Relaxed structures: Al0.5625Ga0.4375N/In0.25Al0.1875Ga0.5625N on GaN(10−10)

Each layer is strained to the substrate's lattice, and an alloy is one quasirandom cell.

A superlattice of the two layers (Al24Ga32In8N64), relaxed in r2SCAN:
128
Lattice="10.362 0 0 0 6.364 0 0 0 22.1995" pbc="T T T"
N 5.862 4.753 0.849
Ga 9.047 4.758 0.844
N 0.651 1.611 0.944
Al 3.816 1.621 0.941
Al 9.108 1.606 0.874
N 0.662 4.755 0.926
Ga 3.868 4.75 0.898
N 5.705 1.634 1.073
N 8.424 0.041 1.709
N 8.355 3.14 1.723
N 3.203 0.024 1.789
Al 1.287 3.186 1.796
N 3.195 3.167 1.844
Al 6.435 3.2 1.822
Al 1.283 6.362 1.763
Ga 6.449 6.363 1.816
N 0.649 6.362 3.543
N 0.629 3.187 3.557
Al 3.885 3.193 3.6
N 5.817 3.206 3.618
Ga 9.019 3.186 3.572
Al 3.871 6.36 3.58
Ga 9.039 6.363 3.57
N 5.793 6.354 3.65
N 3.278 1.594 4.428
Ga 1.299 1.595 4.462
Al 6.426 1.594 4.473
N 8.342 1.59 4.459
Ga 1.295 4.772 4.475
N 3.282 4.777 4.474
Al 6.429 4.782 4.501
N 8.357 4.778 4.502
N 0.682 1.593 6.315
Ga 3.869 1.591 6.289
N 5.846 1.557 6.271
Ga 9.051 1.585 6.278
N 0.615 4.773 6.312
Al 3.862 4.777 6.28
N 5.778 4.812 6.275
Al 9.048 4.78 6.27
N 8.43 3.223 7.148
N 8.361 6.323 7.138
Al 1.284 6.355 7.145
Al 1.279 3.193 7.169
N 3.209 3.225 7.18
Ga 6.457 3.194 7.155
N 3.206 6.324 7.171
Al 6.444 6.355 7.165
N 0.633 6.36 8.899
Al 3.891 6.358 8.941
N 0.658 3.184 8.96
Al 3.878 3.188 8.964
N 5.797 3.186 8.982
Ga 9.051 3.187 8.998
N 5.819 6.359 8.963
Ga 9.032 6.355 8.972
Ga 1.304 1.56 9.838
N 3.276 1.574 9.796
Al 6.436 1.6 9.819
Ga 1.305 4.803 9.85
N 3.279 4.79 9.817
Al 6.433 4.761 9.845
N 8.351 1.586 9.885
N 8.348 4.775 9.906
N 5.821 1.676 11.566
N 5.829 4.683 11.615
N 0.651 1.436 11.654
Ga 3.887 1.567 11.658
Ga 9.077 1.559 11.708
Ga 3.889 4.793 11.676
Ga 9.075 4.792 11.724
N 0.65 4.921 11.664
N 3.333 3.176 12.515
Ga 6.519 3.156 12.587
N 3.231 0.001 12.724
In 6.451 0.02 12.674
In 1.24 3.176 12.658
N 8.501 3.172 12.679
Al 1.304 6.363 12.664
N 8.559 6.36 12.734
N 0.735 0.004 14.507
N 6.027 3.039 14.463
In 3.911 3.157 14.53
Al 3.803 0.018 14.589
Ga 9.158 0.007 14.576
N 5.67 0.146 14.618
Ga 9.059 3.147 14.585
N 0.641 3.166 14.674
Al 6.494 1.562 15.5
N 8.4 1.55 15.535
Ga 1.282 4.774 15.542
In 6.499 4.801 15.515
N 8.611 4.779 15.543
N 3.197 1.482 15.582
Ga 1.281 1.579 15.554
N 3.231 4.875 15.562
N 5.856 1.516 17.282
Ga 3.901 1.587 17.386
Ga 9.073 1.599 17.388
N 0.638 1.721 17.371
N 0.696 4.644 17.386
Ga 9.132 4.747 17.417
Ga 3.843 4.776 17.419
N 5.759 4.861 17.46
N 3.335 0.021 18.302
Ga 6.517 0.004 18.347
In 1.247 0.015 18.421
Al 1.315 3.171 18.357
N 3.236 3.163 18.436
In 6.45 3.173 18.444
N 8.56 3.174 18.395
N 8.501 6.357 18.371
N 0.731 3.182 20.192
Ga 9.152 3.185 20.246
N 6.031 6.266 20.225
Al 3.799 3.193 20.307
Ga 9.052 6.348 20.288
In 3.912 6.362 20.306
N 5.669 3.324 20.389
N 0.638 6.356 20.443
N 8.397 4.733 21.19
Al 6.489 4.767 21.234
Ga 1.276 1.626 21.278
In 6.504 1.635 21.319
N 8.623 1.615 21.255
N 3.236 1.722 21.34
Ga 1.271 4.734 21.27
N 3.188 4.653 21.288
